Relaxed structures: P63/mmc Tc(10-10) on Fm-3m TaN(100)

5 cells of Tc(10-10) on 6 of TaN(100), with [0001] along [001]; the film is strained by +0.3% and −3.7% in the plane and +2.3% along its normal. The learned potential PET-MAD placed the film on the substrate, for up to three pairs of terminations. DFT then relaxed up to 6 Å on each side of the interface, with the rest of the substrate held and the rest of the film rigid, and the same atoms of each slab alone.

The interface (N36Ta36Tc50), relaxed in r2SCAN+rVV10:
122
Lattice="3.1032 3.1032 0 -9.3095 9.3095 0 0 0 38.4" pbc="T T F"
N -0.277 3.003 7.215
N 2.826 3.003 7.215
N -3.381 6.106 7.215
N -0.277 6.106 7.215
N -6.484 9.209 7.215
N -3.381 9.209 7.215
Ta 1.273 1.448 7.576
Ta -1.831 4.551 7.576
Ta 1.272 4.551 7.576
Ta -4.934 7.654 7.576
Ta -1.831 7.654 7.576
Ta -4.934 10.757 7.576
Ta -0.238 3.025 9.501
Ta 2.865 3.025 9.501
Ta -3.341 6.128 9.501
Ta -0.238 6.128 9.501
Ta -6.444 9.231 9.501
Ta -3.341 9.231 9.501
N 1.314 1.476 9.753
N -1.789 4.58 9.753
N 1.314 4.58 9.753
N -4.892 7.683 9.753
N -1.789 7.683 9.753
N -4.892 10.786 9.753
N -0.301 3.011 11.756
N 2.802 3.011 11.756
N -3.404 6.114 11.756
N -0.301 6.114 11.756
N -6.507 9.217 11.756
N -3.404 9.217 11.756
Ta 1.259 1.462 11.967
Ta -1.844 4.565 11.967
Ta 1.259 4.565 11.967
Ta -4.947 7.668 11.967
Ta -1.844 7.668 11.967
Ta -4.947 10.771 11.967
Ta -0.057 3.018 13.958
Ta -3.354 5.909 13.98
Ta -6.293 9.175 13.968
Ta -3.565 9.202 14.037
Ta 2.691 3.042 14.117
N -1.584 4.54 14.102
N 1.294 4.787 14.051
Ta -0.261 6.296 14.068
N -4.909 7.423 14.074
N -2.037 7.667 14.06
N -7.962 10.566 14.072
N -4.948 10.962 14.052
Ta 1.253 1.544 16.166
N -0.328 3.069 16.196
Ta 1.349 4.457 16.159
Ta -1.908 4.582 16.223
N -3.4 6.175 16.237
Ta -1.706 7.614 16.167
Ta -4.934 7.756 16.174
N -6.552 9.221 16.216
N -3.296 9.171 16.247
Ta -4.878 10.633 16.15
N -0.212 6.039 16.314
N 2.924 2.953 16.385
N 1.313 1.427 18.348
N 1.329 4.532 18.276
N -4.934 7.668 18.324
N -1.834 7.686 18.268
N -4.878 10.713 18.26
N -1.809 4.556 18.419
Ta -0.187 2.946 18.479
Ta -3.395 6.133 18.547
Ta -6.467 9.205 18.502
Ta 2.87 2.978 18.79
Ta -0.164 6.02 19.028
Ta -3.381 9.224 19.059
Tc -7.886 10.657 20.484
Tc -2.289 5.044 20.63
Tc -4.144 6.899 20.915
Tc -5.978 8.731 20.939
Tc -0.461 3.218 20.968
Tc 2.07 3.799 21.604
Tc 0.225 5.639 21.642
Tc -1.657 7.515 21.598
Tc -5.381 11.244 21.555
Tc -3.527 9.386 21.708
Tc 0.533 2.228 23.11
Tc -3.208 5.965 23.091
Tc -6.96 9.72 23.059
Tc -1.38 4.138 23.209
Tc -5.077 7.833 23.305
Tc 1.133 4.732 24.024
Tc -0.743 6.605 24.005
Tc -2.574 8.434 24.011
Tc -4.486 10.35 24.009
Tc -6.322 12.185 23.964
Tc -7.873 10.631 25.547
Tc -0.419 3.178 25.57
Tc -2.287 5.045 25.574
Tc -4.148 6.904 25.581
Tc -6.022 8.78 25.581
Tc 2.06 3.803 26.401
Tc 0.198 5.664 26.401
Tc -1.664 7.526 26.401
Tc -3.525 9.388 26.401
Tc -5.387 11.25 26.401
Tc 0.506 2.252 27.995
Tc -1.356 4.114 27.995
Tc -3.218 5.976 27.995
Tc -5.08 7.837 27.995
Tc -6.942 9.699 27.995
Tc 1.13 4.739 28.846
Tc -0.732 6.601 28.846
Tc -2.594 8.463 28.846
Tc -4.455 10.324 28.846
Tc -6.317 12.186 28.846
Tc -0.421 3.183 30.383
Tc -2.283 5.045 30.383
Tc -4.145 6.907 30.383
Tc -6.007 8.768 30.383
Tc -7.869 10.63 30.383
Tc 2.063 3.808 31.123
Tc 0.201 5.669 31.123
Tc -1.661 7.531 31.123
Tc -3.523 9.393 31.123
Tc -5.385 11.255 31.123

The strained slab of P63/mmc Tc(10-10) alone (Tc50), relaxed in r2SCAN+rVV10:
50
Lattice="3.1032 3.1032 0 -9.3095 9.3095 0 0 0 24" pbc="T T F"
Tc -0.268 3.036 6.906
Tc -2.13 4.898 6.906
Tc -3.991 6.76 6.906
Tc -5.853 8.622 6.906
Tc -7.715 10.484 6.906
Tc 2.215 3.656 7.64
Tc 0.353 5.518 7.641
Tc -1.509 7.38 7.641
Tc -3.371 9.242 7.64
Tc -5.232 11.104 7.641
Tc 0.663 2.105 9.162
Tc -1.198 3.967 9.162
Tc -3.06 5.829 9.162
Tc -4.922 7.691 9.162
Tc -6.784 9.553 9.162
Tc 1.284 4.587 10.017
Tc -0.577 6.449 10.017
Tc -2.439 8.311 10.017
Tc -4.301 10.173 10.017
Tc -6.163 12.035 10.017
Tc -0.268 3.036 11.589
Tc -2.13 4.898 11.589
Tc -3.992 6.76 11.589
Tc -5.854 8.622 11.589
Tc -7.716 10.484 11.589
Tc 2.216 3.657 12.416
Tc 0.354 5.519 12.416
Tc -1.508 7.38 12.416
Tc -3.37 9.242 12.416
Tc -5.232 11.104 12.416
Tc 0.661 2.106 14.009
Tc -1.201 3.968 14.009
Tc -3.063 5.83 14.009
Tc -4.925 7.691 14.009
Tc -6.787 9.553 14.009
Tc 1.286 4.593 14.861
Tc -0.576 6.455 14.861
Tc -2.438 8.317 14.861
Tc -4.3 10.178 14.861
Tc -6.162 12.04 14.861
Tc -0.266 3.037 16.398
Tc -2.128 4.899 16.398
Tc -3.99 6.761 16.398
Tc -5.852 8.623 16.398
Tc -7.713 10.485 16.398
Tc 2.218 3.662 17.138
Tc 0.356 5.524 17.138
Tc -1.505 7.386 17.138
Tc -3.367 9.247 17.138
Tc -5.229 11.109 17.138
